Relaxed surfaces of SiSe2 (I-42d)

Miller indices refer to the conventional cell with roughly a = 5.8 Å, c = 9.1 Å. A slab's termination, or an adsorbate's site, needn't be the most stable one. Unless it was free, the lattice is the bulk crystal's, which may come from another functional.

A (112) slab (20 Se and 10 Si atoms), relaxed in r2SCAN with the first 12 atoms held:
30
Lattice="6.1871 0 0 0 8.3308 0 0 0 29.1487" pbc="T T F"
Se 2.895 4.063 12.959
Se 5.989 6.35 12.959
Se 2.757 0.102 13.11
Se 5.851 1.98 13.11
Si 0.579 0 13.804
Si 3.672 2.083 13.804
Se 3.184 2.185 16.039
Se 0.091 8.228 16.039
Se 6.14 4.268 16.19
Se 3.047 6.146 16.19
Si 3.961 4.165 16.884
Si 0.868 6.248 16.884
Se 5.396 2.037 6.89
Se 2.341 0.047 7.202
Si 3.006 2.444 7.429
Si 0.371 0.567 8.011
Se 2.707 2.174 9.799
Se 5.495 8.098 9.798
Se 5.538 4.269 10.019
Se 2.458 6.119 9.994
Si 3.349 4.128 10.726
Si 0.305 6.213 10.728
Se 3.401 0.106 18.692
Se 3.537 3.975 19.134
Se 0.427 6.407 19.151
Se 0.303 2.03 19.397
Si 1.411 0.048 19.797
Si 4.243 1.869 19.807
Se 3.382 1.828 21.962
Se 2.063 8.19 21.988

A (110) slab (16 Se and 8 Si atoms), relaxed in r2SCAN:
24
Lattice="6.1871 0 0 -0.5785 6.16 0 0 0 28.6835" pbc="T T F"
Se 0.375 4.953 6.184
Se 3.756 2.465 7.162
Si 5.799 3.452 7.394
Se 0.619 2.284 9.036
Si 2.773 3.075 9.134
Se 3.222 5.319 9.203
Se 3.588 2.242 11.11
Si 3.098 0.009 11.212
Se 0.34 5.472 11.321
Se 3.434 5.465 13.189
Si 0.002 0.003 13.301
Se 0.49 2.238 13.403
Se 0.201 5.318 15.28
Si -0.288 3.083 15.382
Se 3.723 2.385 15.495
Se 0.63 2.392 17.363
Si 2.809 3.089 17.472
Se 3.299 5.322 17.574
Se 3.511 2.239 19.48
Si 2.484 6.155 19.55
Se 0.33 5.364 19.648
Si 6.088 0.372 21.289
Se 3.466 5.545 21.522
Se 0.664 1.873 22.5

A (112) slab (40 Se and 20 Si atoms), relaxed in r2SCAN with the first 24 atoms held:
60
Lattice="8.3308 0 0 0 12.3742 0 0 0 29.3" pbc="T T F"
Se 8.228 0.488 13.11
Se 2.185 3.581 13.11
Se 8.228 6.675 13.11
Se 2.185 9.768 13.11
Se 4.268 0.625 13.261
Se 6.146 3.719 13.261
Se 4.268 6.812 13.261
Se 6.146 9.906 13.261
Si 4.165 2.804 13.956
Si 6.248 5.898 13.956
Si 4.165 8.991 13.956
Si 6.248 12.085 13.956
Se 6.35 0.198 16.19
Se 4.063 3.292 16.19
Se 6.35 6.385 16.19
Se 4.063 9.479 16.19
Se 1.98 0.336 16.341
Se 0.102 3.43 16.341
Se 1.98 6.523 16.341
Se 0.102 9.617 16.341
Si 2.083 2.515 17.036
Si 0 5.609 17.036
Si 2.083 8.702 17.036
Si 0 11.796 17.036
Se 7.778 7.089 6.439
Se 2.317 3.828 6.581
Se 6.161 3.73 7.132
Se 4.048 0.757 7.198
Si 6.206 5.973 7.33
Se 4.081 6.959 7.346
Se 6.425 10.071 7.38
Si 3.976 3.148 7.702
Si 5.383 11.861 8.425
Si 5.273 8.475 8.52
Se 6.216 6.666 9.837
Se 4.17 9.965 9.949
Se 6.395 0.804 9.958
Se 4.096 3.629 9.996
Se 0.117 4.06 10.131
Se 1.965 7.102 10.126
Se 0.195 10.161 10.132
Se 1.891 0.912 10.159
Si 2.091 3.098 10.864
Si 8.314 6.229 10.863
Si 2.118 9.242 10.902
Si 8.308 12.315 10.896
Se 4.288 12.322 19.025
Si 4.882 8.376 19.134
Se 6.226 3.026 19.22
Se 2.509 8.992 19.241
Se 2.26 3.028 19.277
Se 8.046 6.194 19.257
Se 8.176 12.136 19.301
Si 6.074 5.182 19.637
Si 4.216 2.032 19.896
Si 6.084 11.645 20.266
Se 4.434 6.262 20.515
Se 5.696 9.581 21.072
Se 6.343 0.725 22.081
Se 4.242 1.794 22.159

A (101) slab (24 Se and 12 Si atoms), relaxed in r2SCAN:
36
Lattice="5.8908 0 0 0 10.8821 0 0 0 28.7591" pbc="T T F"
Se 1.049 7.077 6.854
Se 4.417 9.362 8.237
Se 1.633 4.247 8.414
Si 0.076 7.654 8.657
Se 1.641 0.52 9.301
Si 2.621 2.493 9.465
Se 4.497 6.086 9.631
Si 5.87 4.395 10.04
Si 2.998 9.577 9.986
Se 4.684 2.387 10.271
Se 1.402 8.076 10.551
Se 1.335 4.347 11.9
Se 4.299 9.849 11.857
Se 1.509 0.75 13.248
Se 4.451 6.192 13.294
Si 2.985 9.94 13.719
Si 0.023 4.507 13.793
Se 4.577 2.746 14.38
Se 1.665 8.187 14.38
Si 0.023 0.985 14.966
Si 2.985 6.434 15.04
Se 1.509 4.741 15.511
Se 4.451 10.181 15.465
Se 1.335 1.144 16.859
Se 4.299 6.525 16.903
Se 1.402 8.297 18.208
Se 4.684 3.104 18.488
Si 5.87 1.097 18.719
Si 2.998 6.796 18.773
Se 4.497 10.288 19.128
Si 2.621 2.999 19.294
Se 1.641 4.971 19.458
Si 0.076 8.719 20.102
Se 1.633 1.244 20.346
Se 4.417 7.012 20.522
Se 1.049 9.297 21.905

A (100) slab (20 Se and 10 Si atoms), relaxed in r2SCAN:
30
Lattice="5.8908 0 0 0 9.1498 0 0 0 28.6269" pbc="T T F"
Se 4.71 8.141 6.835
Se 1.613 5.797 7.143
Si 5.786 7.037 8.254
Si 2.732 4.967 8.845
Se 4.698 5.436 9.678
Se 1.636 3.308 9.859
Se 1.323 7.954 9.866
Se 4.434 1.103 10.034
Si 0.035 9.094 11.348
Si 2.992 2.222 11.406
Se 1.486 1.096 12.707
Se 4.573 7.971 12.825
Se 4.288 3.412 12.854
Se 1.477 5.696 12.984
Si 2.945 4.555 14.313
Si 0 6.841 14.313
Se 4.414 5.696 15.643
Se 1.602 3.412 15.773
Se 1.318 7.971 15.802
Se 4.405 1.096 15.92
Si 2.899 2.222 17.22
Si 5.856 9.094 17.279
Se 1.456 1.103 18.593
Se 4.255 3.308 18.768
Se 4.567 7.954 18.761
Se 1.192 5.436 18.949
Si 3.159 4.967 19.782
Si 0.105 7.037 20.373
Se 4.277 5.797 21.484
Se 1.181 8.141 21.792
